Relaxed structures from a DFT study of SiMe3(OMe) adsorbed on bare RuO2(110)

They can include metastable forms and reference structures, such as a clean host or a free molecule. Learned potentials proposed many of the starting structures, and made any amorphous part.

A slab (C4H12O73Ru36Si, net moment 10.2 μB), relaxed in r2SCAN+rVV10 with the first 36 atoms held:
126
Lattice="11.253 0 0 -4.1649 10.4539 0 0 0 30" pbc="T T F"
O 0 0 5
O 8.683 1.742 5
O 6.114 3.484 5
O 3.544 5.227 5
O 0.975 6.969 5
O -1.594 8.711 5
O 2.367 0.725 6.229
Ru 4.341 0.871 6.229
Ru 9.967 0.871 6.229
O 6.316 1.017 6.229
O -0.202 2.467 6.229
Ru 1.772 2.613 6.229
Ru 7.398 2.613 6.229
O 3.747 2.759 6.229
O 8.481 4.21 6.229
Ru -0.797 4.356 6.229
Ru 4.829 4.356 6.229
O 1.177 4.501 6.229
O 5.911 5.952 6.229
Ru 2.26 6.098 6.229
Ru 7.886 6.098 6.229
O -1.392 6.244 6.229
O 3.342 7.694 6.229
Ru -0.31 7.84 6.229
Ru 5.316 7.84 6.229
O 7.29 7.986 6.229
O 0.773 9.436 6.229
Ru -2.879 9.582 6.229
Ru 2.747 9.582 6.229
O 4.721 9.728 6.229
O 0 0 7.457
O 8.683 1.742 7.457
O 6.114 3.484 7.457
O 3.544 5.227 7.457
O 0.975 6.969 7.457
O -1.594 8.711 7.457
O 4.341 0.872 8.099
O 1.775 2.612 8.098
O -0.8 4.358 8.102
O 7.884 6.1 8.109
O 5.32 7.838 8.108
O 2.748 9.582 8.101
Ru 5.626 0.001 9.321
Ru 3.058 1.742 9.325
Ru 0.489 3.484 9.317
Ru 9.162 5.234 9.335
Ru 6.605 6.967 9.345
Ru 4.037 8.709 9.328
Ru 0.001 0.001 9.415
O 1.975 0.147 9.379
O 6.71 1.596 9.377
Ru 8.684 1.742 9.413
O -0.594 1.888 9.375
O 4.139 3.339 9.38
Ru 6.114 3.484 9.414
O 8.087 3.631 9.38
O 1.57 5.081 9.375
Ru 3.544 5.227 9.415
O 5.52 5.372 9.383
O -1 6.825 9.38
Ru 0.976 6.969 9.413
O 2.95 7.115 9.377
O 7.685 8.566 9.383
Ru -1.593 8.713 9.414
O 0.381 8.858 9.376
O 5.115 10.308 9.377
O -0.793 4.354 10.547
O 4.342 0.872 10.568
O 1.773 2.614 10.565
O 7.888 6.097 10.598
O 5.313 7.843 10.576
O 2.746 9.584 10.556
O 0 0.006 11.342
O 8.686 1.741 11.341
O 6.11 3.472 11.34
O 3.54 5.227 11.343
O 0.978 6.97 11.341
O -1.583 8.722 11.34
Ru 4.341 0.874 12.419
Ru 1.777 2.612 12.416
Ru -0.787 4.351 12.392
Ru 5.316 7.842 12.443
Ru 2.74 9.589 12.404
Ru 7.894 6.095 12.49
O 2.38 0.742 12.628
O 6.303 1.003 12.627
O -0.184 2.482 12.62
O 3.737 2.744 12.628
O 8.506 4.216 12.563
Ru 4.837 4.363 12.645
O 1.172 4.482 12.62
O 5.927 5.963 12.557
O -1.386 6.221 12.562
O 3.338 7.723 12.588
O 7.289 7.971 12.556
O 0.782 9.457 12.627
Ru -2.882 9.575 12.644
O 4.695 9.724 12.586
Ru 9.964 0.871 12.659
Ru 7.406 2.617 12.653
Ru 2.26 6.105 12.659
Ru -0.309 7.835 12.652
O 8.689 1.753 13.784
O 6.131 3.5 13.772
O 3.56 5.251 13.778
O 0.968 6.963 13.784
O -1.602 8.692 13.771
O 7.074 10.433 13.777
H 4.874 7.005 14.469
H 5.925 8.569 14.464
O 7.94 6.069 14.668
H 9.012 4.31 14.92
H -1.27 5.837 14.97
C 5.524 7.705 15.018
C 9.05 5.349 15.254
Si 6.913 6.778 15.842
H 4.869 8.147 15.775
H -2.841 8.689 16.114
H 5.708 4.675 16.161
H 8.968 5.359 16.342
C 6.192 5.386 16.836
C 7.947 7.981 16.805
H 6.929 4.843 17.429
H -2.515 7.508 17.389
H 5.433 5.772 17.522
H 7.317 8.546 17.496

A slab (C4H12O73Ru36Si, net moment 10.2 μB), relaxed in r2SCAN+rVV10 with the first 36 atoms held:
126
Lattice="11.253 0 0 -4.1649 10.4539 0 0 0 30" pbc="T T F"
O 0 0 5
O 8.683 1.742 5
O 6.114 3.484 5
O 3.544 5.227 5
O 0.975 6.969 5
O -1.594 8.711 5
O 2.367 0.725 6.229
Ru 4.341 0.871 6.229
Ru 9.967 0.871 6.229
O 6.316 1.017 6.229
O -0.202 2.467 6.229
Ru 1.772 2.613 6.229
Ru 7.398 2.613 6.229
O 3.747 2.759 6.229
O 8.481 4.21 6.229
Ru -0.797 4.356 6.229
Ru 4.829 4.356 6.229
O 1.177 4.501 6.229
O 5.911 5.952 6.229
Ru 2.26 6.098 6.229
Ru 7.886 6.098 6.229
O -1.392 6.244 6.229
O 3.342 7.694 6.229
Ru -0.31 7.84 6.229
Ru 5.316 7.84 6.229
O 7.29 7.986 6.229
O 0.773 9.436 6.229
Ru -2.879 9.582 6.229
Ru 2.747 9.582 6.229
O 4.721 9.728 6.229
O 0 0 7.457
O 8.683 1.742 7.457
O 6.114 3.484 7.457
O 3.544 5.227 7.457
O 0.975 6.969 7.457
O -1.594 8.711 7.457
O 4.339 0.873 8.109
O 1.776 2.612 8.109
O -0.795 4.355 8.102
O 7.886 6.1 8.099
O 5.318 7.84 8.099
O 2.746 9.584 8.102
Ru 5.621 0.004 9.331
Ru 3.057 1.743 9.346
Ru 0.494 3.481 9.331
Ru -2.083 5.228 9.32
Ru 6.602 6.97 9.325
Ru 4.033 8.711 9.32
Ru 0 0.001 9.414
O 1.975 0.146 9.383
O 6.709 1.597 9.379
Ru 8.684 1.743 9.413
O -0.594 1.888 9.377
O 4.14 3.339 9.385
Ru 6.115 3.485 9.414
O 8.089 3.631 9.375
O 1.571 5.081 9.379
Ru 3.545 5.228 9.415
O 5.519 5.374 9.379
O -0.999 6.823 9.376
Ru 0.976 6.97 9.413
O 2.95 7.116 9.375
O 7.684 8.566 9.38
Ru -1.594 8.711 9.415
O 0.38 8.858 9.377
O 5.114 10.309 9.376
O 4.346 0.867 10.585
O 1.767 2.615 10.585
O -0.799 4.357 10.556
O 7.886 6.099 10.566
O 5.318 7.841 10.566
O 2.749 9.581 10.556
O 11.246 0.001 11.34
O 8.685 1.745 11.34
O 6.125 3.489 11.339
O 3.545 5.238 11.339
O 0.977 6.972 11.34
O -1.591 8.705 11.34
Ru -0.807 4.365 12.405
Ru 7.884 6.102 12.417
Ru 5.321 7.84 12.417
Ru 2.759 9.578 12.405
Ru 4.351 0.868 12.463
Ru 1.766 2.621 12.463
O 3.739 2.748 12.548
O 2.379 0.742 12.554
O 6.326 0.989 12.582
O -0.208 2.5 12.589
O 8.489 4.232 12.625
Ru 4.826 4.351 12.639
O 1.147 4.5 12.582
O 5.924 5.97 12.625
O -1.407 6.233 12.622
O 3.36 7.71 12.625
O 7.282 7.973 12.622
O 0.805 9.443 12.589
Ru -2.873 9.592 12.638
O 4.716 9.711 12.622
Ru 9.968 0.882 12.659
Ru 7.401 2.608 12.658
Ru 2.253 6.098 12.658
Ru -0.3 7.844 12.659
O 0.013 0.024 13.77
O 8.684 1.744 13.782
O 6.1 3.463 13.771
O 3.529 5.206 13.771
O 0.976 6.97 13.782
O -1.577 8.732 13.77
H 3.711 0.172 14.53
H 4.798 1.701 14.479
H 1.356 1.769 14.529
H 2.373 3.345 14.479
C 4.306 0.918 15.082
C 1.828 2.598 15.081
H 5.104 0.374 15.592
H 1.027 3.137 15.591
Si 3.129 1.849 16.219
H -1.889 9.45 16.286
H -3.36 10.445 16.275
H 4.492 3.862 16.465
C -2.495 10.145 16.876
C 4.019 3.165 17.161
O 2.433 0.823 17.287
H 4.796 2.737 17.797
H 3.333 3.728 17.796
H -2.845 9.637 17.773

A slab (C4H12O73Ru36Si, net moment 9.5 μB), relaxed in r2SCAN+rVV10 with the first 36 atoms held:
126
Lattice="11.253 0 0 -4.1649 10.4539 0 0 0 30" pbc="T T F"
O 0 0 5
O 8.683 1.742 5
O 6.114 3.484 5
O 3.544 5.227 5
O 0.975 6.969 5
O -1.594 8.711 5
O 2.367 0.725 6.229
Ru 4.341 0.871 6.229
Ru 9.967 0.871 6.229
O 6.316 1.017 6.229
O -0.202 2.467 6.229
Ru 1.772 2.613 6.229
Ru 7.398 2.613 6.229
O 3.747 2.759 6.229
O 8.481 4.21 6.229
Ru -0.797 4.356 6.229
Ru 4.829 4.356 6.229
O 1.177 4.501 6.229
O 5.911 5.952 6.229
Ru 2.26 6.098 6.229
Ru 7.886 6.098 6.229
O -1.392 6.244 6.229
O 3.342 7.694 6.229
Ru -0.31 7.84 6.229
Ru 5.316 7.84 6.229
O 7.29 7.986 6.229
O 0.773 9.436 6.229
Ru -2.879 9.582 6.229
Ru 2.747 9.582 6.229
O 4.721 9.728 6.229
O 0 0 7.457
O 8.683 1.742 7.457
O 6.114 3.484 7.457
O 3.544 5.227 7.457
O 0.975 6.969 7.457
O -1.594 8.711 7.457
O 4.335 0.875 8.103
O 1.771 2.612 8.104
O -0.793 4.352 8.102
O 7.888 6.104 8.101
O 5.321 7.845 8.104
O 2.754 9.585 8.101
Ru 5.626 0.002 9.314
Ru 3.038 1.754 9.344
Ru 0.504 3.472 9.341
Ru -2.079 5.227 9.316
Ru 6.6 6.974 9.334
Ru 4.04 8.712 9.333
Ru 0.001 0.001 9.429
O 1.974 0.147 9.387
O 6.708 1.6 9.378
Ru 8.683 1.746 9.412
O -0.594 1.889 9.387
O 4.135 3.342 9.377
Ru 6.111 3.489 9.408
O 8.086 3.635 9.372
O 1.574 5.078 9.376
Ru 3.546 5.23 9.41
O 5.52 5.378 9.369
O -0.994 6.823 9.379
Ru 0.981 6.968 9.409
O 2.955 7.118 9.368
O 7.686 8.566 9.39
Ru -1.592 8.712 9.411
O 0.384 8.856 9.372
O 5.114 10.311 9.39
O 4.342 0.872 10.552
O 1.77 2.613 10.618
O -0.797 4.352 10.556
O 7.889 6.097 10.56
O 5.317 7.834 10.588
O 2.745 9.585 10.553
O 8.665 1.773 11.347
O 6.104 3.507 11.333
O 3.555 5.245 11.335
O 0.999 6.963 11.333
O -1.566 8.701 11.344
O 0.002 0.003 11.35
Ru 4.333 0.878 12.398
Ru -0.789 4.353 12.401
Ru 7.9 6.1 12.41
Ru 2.743 9.599 12.403
Ru 5.323 7.86 12.457
O 4.708 9.744 12.536
O 2.378 0.714 12.567
Ru 9.935 0.9 12.59
O 6.287 1.013 12.606
O -0.219 2.478 12.601
Ru 1.77 2.609 12.585
O 3.744 2.747 12.586
O 8.496 4.235 12.63
O 1.158 4.499 12.599
O 5.941 5.982 12.623
O -1.386 6.221 12.613
O 3.358 7.735 12.618
O 7.307 7.976 12.572
O 0.793 9.461 12.611
Ru -2.841 9.562 12.588
Ru 7.369 2.638 12.676
Ru 4.829 4.369 12.656
Ru 2.268 6.102 12.663
Ru -0.273 7.827 12.671
O -1.535 8.678 13.748
O 8.611 1.758 13.756
O 6.091 3.504 13.805
O 3.556 5.24 13.789
O 1.006 6.972 13.803
O 7.056 10.396 13.897
O 1.774 2.572 14.491
H 5.683 7.669 14.603
H 3.224 1.132 14.858
H 4.375 8.872 14.934
C 2.861 2.112 15.23
H 3.694 2.825 15.206
C 5.348 8.502 15.259
Si 6.649 9.86 15.428
H -2.767 8.22 15.799
H 9.212 1.223 15.948
H 5.186 7.988 16.213
H 2.545 1.966 16.268
C -3.118 9.137 16.273
H -2.279 9.835 16.278
C 10.134 0.84 16.387
H -0.39 1.654 16.386
H -3.377 8.913 17.312
H 9.939 0.555 17.424

A slab (C4H12O73Ru36Si, net moment 9.5 μB), relaxed in r2SCAN+rVV10 with the first 36 atoms held:
126
Lattice="11.253 0 0 -4.1649 10.4539 0 0 0 30" pbc="T T F"
O 0 0 5
O 8.683 1.742 5
O 6.114 3.484 5
O 3.544 5.227 5
O 0.975 6.969 5
O -1.594 8.711 5
O 2.367 0.725 6.229
Ru 4.341 0.871 6.229
Ru 9.967 0.871 6.229
O 6.316 1.017 6.229
O -0.202 2.467 6.229
Ru 1.772 2.613 6.229
Ru 7.398 2.613 6.229
O 3.747 2.759 6.229
O 8.481 4.21 6.229
Ru -0.797 4.356 6.229
Ru 4.829 4.356 6.229
O 1.177 4.501 6.229
O 5.911 5.952 6.229
Ru 2.26 6.098 6.229
Ru 7.886 6.098 6.229
O -1.392 6.244 6.229
O 3.342 7.694 6.229
Ru -0.31 7.84 6.229
Ru 5.316 7.84 6.229
O 7.29 7.986 6.229
O 0.773 9.436 6.229
Ru -2.879 9.582 6.229
Ru 2.747 9.582 6.229
O 4.721 9.728 6.229
O 0 0 7.457
O 8.683 1.742 7.457
O 6.114 3.484 7.457
O 3.544 5.227 7.457
O 0.975 6.969 7.457
O -1.594 8.711 7.457
O 4.349 0.866 8.103
O 1.765 2.611 8.101
O -0.802 4.351 8.104
O 7.884 6.091 8.101
O 5.311 7.843 8.102
O 2.748 9.583 8.104
Ru 3.058 1.739 9.314
Ru 0.479 3.483 9.333
Ru 9.171 5.221 9.334
Ru 6.598 6.969 9.317
Ru 4.015 8.723 9.341
Ru 1.481 10.441 9.344
O 1.976 0.141 9.377
O 6.709 1.595 9.387
Ru 8.683 1.741 9.43
O -0.595 1.884 9.39
O 4.135 3.339 9.372
Ru 6.111 3.483 9.411
O 8.086 3.629 9.39
O 1.564 5.077 9.368
Ru 3.538 5.228 9.409
O 5.513 5.373 9.378
O -1.001 6.818 9.369
Ru 0.972 6.965 9.41
O 2.945 7.118 9.376
O 7.686 8.561 9.372
Ru -1.592 8.706 9.408
O 0.384 8.854 9.377
O 5.112 10.307 9.387
Ru 7.089 10.449 9.412
O 4.342 0.87 10.552
O 1.774 2.611 10.553
O -0.798 4.361 10.588
O 7.883 6.099 10.56
O 5.316 7.843 10.556
O 2.749 9.582 10.618
O 6.085 3.494 11.344
O 3.52 5.232 11.333
O 0.964 6.95 11.335
O -1.585 8.688 11.333
O -4.146 10.422 11.347
O 8.682 1.738 11.35
Ru 4.351 0.863 12.398
Ru 1.775 2.596 12.403
Ru 7.872 6.095 12.41
Ru 5.308 7.842 12.401
O -0.189 2.451 12.536
Ru -0.804 4.335 12.457
O 2.396 0.728 12.606
Ru 10.002 0.841 12.59
O 6.306 1.027 12.568
Ru 7.36 2.634 12.588
O 3.726 2.734 12.61
O 8.465 4.219 12.572
O 1.161 4.46 12.618
O 5.905 5.974 12.613
O -1.422 6.213 12.624
O 3.361 7.696 12.599
O 7.276 7.96 12.63
O 0.775 9.448 12.586
Ru 2.749 9.586 12.585
O 4.738 9.717 12.601
Ru 4.791 4.369 12.671
Ru 2.25 6.093 12.663
Ru -0.31 7.826 12.656
Ru -2.85 9.557 12.676
O 6.054 3.518 13.748
O 3.512 5.223 13.803
O 0.963 6.956 13.789
O -1.573 8.691 13.805
O -4.092 10.438 13.756
O 8.715 1.797 13.897
O 2.745 9.623 14.491
H -1.163 4.516 14.607
H 5.457 0.607 14.858
H 0.142 3.312 14.939
H 0.826 9.367 15.207
C 1.657 10.081 15.231
C -0.829 3.684 15.265
Si 9.12 2.329 15.43
H 7.285 3.971 15.803
H 10.716 0.505 15.947
H -0.667 4.198 16.218
H 6.793 2.356 16.276
C 7.634 3.052 16.274
H 1.974 10.228 16.268
H 9.062 0.078 16.383
C 9.795 0.89 16.386
H 7.892 3.271 17.315
H 9.989 1.172 17.424

A slab (C4H12O73Ru36Si, net moment 5.7 μB), relaxed in rev-vdW-DF2 with the first 36 atoms held:
126
Lattice="11.316 0 0 -4.1882 10.5124 0 0 0 30.168" pbc="T T F"
O 0 0 5.028
O 8.732 1.752 5.028
O 6.148 3.503 5.028
O 3.564 5.256 5.028
O 0.981 7.008 5.028
O -1.603 8.76 5.028
O 2.38 0.729 6.264
Ru 4.365 0.876 6.264
Ru 10.023 0.876 6.264
O 6.351 1.023 6.264
O -0.203 2.481 6.264
Ru 1.782 2.628 6.264
Ru 7.439 2.628 6.264
O 3.768 2.775 6.264
O 8.528 4.234 6.264
Ru -0.802 4.38 6.264
Ru 4.856 4.38 6.264
O 1.184 4.526 6.264
O 5.944 5.985 6.264
Ru 2.273 6.132 6.264
Ru 7.93 6.132 6.264
O -1.4 6.279 6.264
O 3.361 7.737 6.264
Ru -0.312 7.884 6.264
Ru 5.346 7.884 6.264
O 7.331 8.031 6.264
O 0.777 9.489 6.264
Ru -2.895 9.636 6.264
Ru 2.762 9.636 6.264
O 4.747 9.783 6.264
O 0 0 7.499
O 8.732 1.752 7.499
O 6.148 3.503 7.499
O 3.564 5.256 7.499
O 0.981 7.008 7.499
O -1.603 8.76 7.499
O 4.365 0.876 8.156
O 1.785 2.626 8.155
O -0.805 4.382 8.159
O 7.928 6.134 8.165
O 5.349 7.882 8.163
O 2.763 9.636 8.158
Ru 5.657 0.001 9.369
O 1.98 0.139 9.43
O 6.752 1.612 9.428
Ru 3.075 1.751 9.372
O -0.603 1.891 9.426
O 4.168 3.365 9.43
Ru 0.492 3.503 9.365
O 8.127 3.643 9.43
O 1.584 5.117 9.426
Ru 9.214 5.262 9.381
O 5.545 5.395 9.433
O -1.001 6.87 9.43
Ru 6.641 7.006 9.387
O 2.961 7.147 9.428
O 7.732 8.621 9.432
Ru 4.058 8.757 9.373
O 0.377 8.899 9.428
O 5.148 10.373 9.427
Ru 0 0 9.456
Ru 8.732 1.752 9.456
Ru 6.148 3.503 9.456
Ru 3.564 5.256 9.457
Ru 0.981 7.008 9.456
Ru -1.603 8.761 9.456
O 4.365 0.876 10.601
O 1.783 2.627 10.598
O -0.798 4.377 10.583
O 7.932 6.131 10.632
O 5.342 7.887 10.608
O 2.761 9.637 10.59
O 11.314 0.002 11.391
O 8.733 1.751 11.39
O 6.146 3.495 11.388
O 3.561 5.257 11.391
O 0.981 7.008 11.39
O -1.596 8.765 11.388
Ru 4.364 0.877 12.478
Ru 1.785 2.626 12.474
Ru -0.795 4.375 12.453
Ru 7.936 6.128 12.541
Ru 5.347 7.884 12.498
Ru 2.758 9.639 12.464
O 2.393 0.749 12.631
O 6.335 1 12.63
O -0.186 2.499 12.626
O 3.754 2.755 12.631
O 8.553 4.245 12.589
O 1.173 4.503 12.626
O 5.963 5.998 12.584
O -1.402 6.252 12.588
O 3.363 7.766 12.607
O 7.327 8.009 12.584
O 0.791 9.513 12.63
O 4.721 9.77 12.607
Ru 10.021 0.873 12.697
Ru 7.444 2.629 12.69
Ru 4.862 4.386 12.685
Ru 2.273 6.136 12.698
Ru -0.312 7.88 12.69
Ru -2.899 9.629 12.684
O 8.736 1.76 13.807
O 6.157 3.514 13.794
O 3.581 5.277 13.807
O 0.974 7.002 13.806
O -1.61 8.748 13.795
O 7.115 10.489 13.807
H 4.911 7.033 14.512
H 5.979 8.606 14.514
O 7.983 6.097 14.735
H 9 4.293 15.011
H -1.283 5.797 14.998
C 5.558 7.742 15.073
C 9.082 5.347 15.317
H 4.889 8.196 15.822
Si 6.938 6.804 15.918
H 5.735 4.677 16.209
H -2.845 8.706 16.218
H 9.031 5.392 16.414
C 6.207 5.395 16.898
C 7.975 8.001 16.904
H 6.948 4.854 17.503
H -2.566 7.51 17.51
H 5.431 5.775 17.581
H 7.334 8.58 17.587

A slab (C4H12O73Ru36Si, net moment 7.9 μB), relaxed in vdW-DF2 with the first 36 atoms held:
126
Lattice="11.6063 0 0 -4.2956 10.7821 0 0 0 30.942" pbc="T T F"
O 0 0 5.157
O 8.956 1.797 5.157
O 6.306 3.593 5.157
O 3.655 5.391 5.157
O 1.006 7.188 5.157
O -1.644 8.985 5.157
O 2.441 0.748 6.425
Ru 4.477 0.898 6.425
Ru 10.28 0.898 6.425
O 6.514 1.049 6.425
O -0.208 2.545 6.425
Ru 1.828 2.695 6.425
Ru 7.63 2.695 6.425
O 3.865 2.846 6.425
O 8.747 4.342 6.425
Ru -0.822 4.493 6.425
Ru 4.981 4.493 6.425
O 1.214 4.642 6.425
O 6.097 6.139 6.425
Ru 2.331 6.29 6.425
Ru 8.134 6.29 6.425
O -1.436 6.44 6.425
O 3.447 7.936 6.425
Ru -0.32 8.086 6.425
Ru 5.483 8.086 6.425
O 7.519 8.237 6.425
O 0.797 9.732 6.425
Ru -2.969 9.883 6.425
Ru 2.833 9.883 6.425
O 4.869 10.034 6.425
O 0 0 7.691
O 8.956 1.797 7.691
O 6.306 3.593 7.691
O 3.655 5.391 7.691
O 1.006 7.188 7.691
O -1.644 8.985 7.691
O 4.477 0.898 8.367
O 1.83 2.693 8.365
O -0.827 4.495 8.368
O 8.131 6.29 8.378
O 5.487 8.083 8.373
O 2.833 9.883 8.367
Ru 5.802 0 9.616
Ru 3.153 1.796 9.619
Ru 0.504 3.592 9.61
Ru 9.449 5.397 9.63
Ru 6.814 7.184 9.636
Ru 4.161 8.982 9.616
Ru 0 -0.001 9.7
O 2.033 0.145 9.673
O 6.923 1.65 9.67
Ru 8.956 1.796 9.699
O -0.616 1.942 9.669
O 4.272 3.448 9.673
Ru 6.305 3.592 9.7
O 8.337 3.74 9.675
O 1.622 5.244 9.668
Ru 3.655 5.39 9.7
O 5.69 5.535 9.678
O -1.03 7.042 9.674
Ru 1.005 7.187 9.699
O 3.039 7.333 9.67
O 7.929 8.838 9.677
Ru -1.644 8.985 9.7
O 0.389 9.13 9.671
O 5.277 10.635 9.669
O 4.478 0.898 10.885
O 1.828 2.694 10.883
O -0.819 4.489 10.865
O 8.135 6.288 10.927
O 5.48 8.088 10.885
O 2.831 9.884 10.877
O 11.604 0.001 11.68
O 8.957 1.794 11.679
O 6.303 3.584 11.678
O 3.651 5.39 11.68
O 1.006 7.186 11.679
O -1.639 8.988 11.678
Ru 4.477 0.897 12.803
Ru 1.83 2.692 12.802
Ru -0.817 4.486 12.772
Ru 5.482 8.085 12.805
Ru 2.829 9.884 12.794
O 8.775 4.351 12.937
O 6.109 6.154 12.933
Ru 8.137 6.285 12.887
O -1.437 6.407 12.939
O 7.508 8.217 12.934
O 2.456 0.767 12.973
Ru 10.277 0.896 13.037
O 6.497 1.023 12.975
O -0.191 2.566 12.97
Ru 7.635 2.694 13.027
O 3.85 2.822 12.973
Ru 4.984 4.496 13.019
O 1.2 4.616 12.97
Ru 2.329 6.291 13.037
O 3.451 7.964 12.953
Ru -0.319 8.08 13.027
O 0.812 9.755 12.974
Ru -2.975 9.876 13.019
O 4.843 10.017 12.954
O 6.317 3.603 14.149
O -1.651 8.969 14.15
O 8.959 1.8 14.17
O 3.66 5.401 14.162
O 1.002 7.182 14.17
O 7.301 10.772 14.162
H 5.082 7.235 15.036
H 6.122 8.76 15.035
O 8.184 6.246 15.181
H 9.239 4.446 15.41
H -1.358 5.945 15.42
C 5.738 7.905 15.604
C 9.319 5.479 15.745
Si 7.148 6.944 16.398
H 5.106 8.337 16.389
H 5.934 4.81 16.708
H -2.925 8.857 16.727
H 9.278 5.499 16.833
C 6.429 5.513 17.385
C 8.21 8.133 17.398
H 7.182 4.961 17.954
H -2.608 7.632 17.964
H 5.684 5.883 18.095
H 7.589 8.684 18.11

A slab (C4H12O73Ru36Si, net moment 3.5 μB), relaxed in rev-vdW-DF2 with the first 36 atoms held:
126
Lattice="11.316 0 0 -4.1882 10.5124 0 0 0 30.168" pbc="T T F"
O 0 0 5.028
O 8.732 1.752 5.028
O 6.148 3.503 5.028
O 3.564 5.256 5.028
O 0.981 7.008 5.028
O -1.603 8.76 5.028
O 2.38 0.729 6.264
Ru 4.365 0.876 6.264
Ru 10.023 0.876 6.264
O 6.351 1.023 6.264
O -0.203 2.481 6.264
Ru 1.782 2.628 6.264
Ru 7.439 2.628 6.264
O 3.768 2.775 6.264
O 8.528 4.234 6.264
Ru -0.802 4.38 6.264
Ru 4.856 4.38 6.264
O 1.184 4.526 6.264
O 5.944 5.985 6.264
Ru 2.273 6.132 6.264
Ru 7.93 6.132 6.264
O -1.4 6.279 6.264
O 3.361 7.737 6.264
Ru -0.312 7.884 6.264
Ru 5.346 7.884 6.264
O 7.331 8.031 6.264
O 0.777 9.489 6.264
Ru -2.895 9.636 6.264
Ru 2.762 9.636 6.264
O 4.747 9.783 6.264
O 0 0 7.499
O 8.732 1.752 7.499
O 6.148 3.503 7.499
O 3.564 5.256 7.499
O 0.981 7.008 7.499
O -1.603 8.76 7.499
O 4.369 0.871 8.16
O 1.777 2.628 8.157
O -0.806 4.377 8.16
O 7.93 6.128 8.158
O 5.342 7.882 8.16
O 2.762 9.636 8.165
O 1.978 0.137 9.428
O 6.753 1.608 9.435
Ru 3.075 1.748 9.363
O -0.605 1.89 9.436
O 4.167 3.362 9.422
Ru 0.484 3.505 9.377
O 8.129 3.641 9.437
O 1.579 5.115 9.425
Ru -2.092 5.253 9.379
Ru 3.56 5.255 9.447
O 5.544 5.392 9.43
O -1 6.865 9.425
Ru 6.635 7.007 9.366
O 2.956 7.15 9.431
O 7.73 8.618 9.422
Ru -1.603 8.757 9.445
Ru 4.039 8.769 9.389
O 0.38 8.896 9.431
O 5.143 10.372 9.434
Ru 1.485 10.5 9.391
Ru 8.732 1.75 9.458
Ru 6.148 3.499 9.457
Ru 0.979 7.005 9.461
Ru 7.125 10.509 9.458
O 4.37 0.874 10.588
O 1.782 2.624 10.588
O -0.801 4.388 10.62
O 7.926 6.129 10.595
O 5.343 7.892 10.591
O 2.764 9.637 10.662
O 8.732 1.749 11.397
O 6.127 3.503 11.4
O 3.55 5.258 11.375
O 0.976 6.996 11.392
O -1.597 8.746 11.374
O 7.136 10.487 11.402
Ru 4.377 0.873 12.46
Ru 1.784 2.616 12.463
Ru -0.803 4.366 12.513
Ru 7.922 6.128 12.47
Ru 5.343 7.89 12.464
O 2.409 0.744 12.614
O 6.343 1.014 12.611
O -0.187 2.478 12.574
O 3.747 2.746 12.623
O 8.528 4.246 12.596
O 1.177 4.485 12.627
O 5.949 6.015 12.626
O -1.433 6.255 12.631
O 3.39 7.745 12.603
O 7.318 8.002 12.633
O 0.775 9.514 12.608
Ru 2.761 9.637 12.623
O 4.75 9.763 12.619
Ru 10.047 0.856 12.655
Ru 7.421 2.641 12.654
Ru 4.82 4.4 12.699
Ru 2.284 6.121 12.691
Ru -0.334 7.889 12.688
Ru -2.855 9.61 12.701
O 6.123 3.518 13.738
O 0.968 6.993 13.733
O -4.147 10.511 13.744
O 3.549 5.24 13.857
O -1.601 8.752 13.876
O 8.765 1.803 13.996
O 2.775 9.61 14.543
H -1.15 4.551 14.621
H 5.581 0.613 14.941
H 0.167 3.35 15.009
C -0.814 3.737 15.316
H 0.835 9.443 15.256
C 1.711 10.117 15.297
Si 9.198 2.373 15.52
H 7.312 3.985 15.856
H 10.82 0.55 16.017
H -0.658 4.291 16.257
H 2.034 10.218 16.347
H 6.884 2.369 16.437
C 7.704 3.098 16.372
H 9.174 0.128 16.537
C 9.909 0.947 16.489
H 7.982 3.388 17.398
H 10.15 1.256 17.518
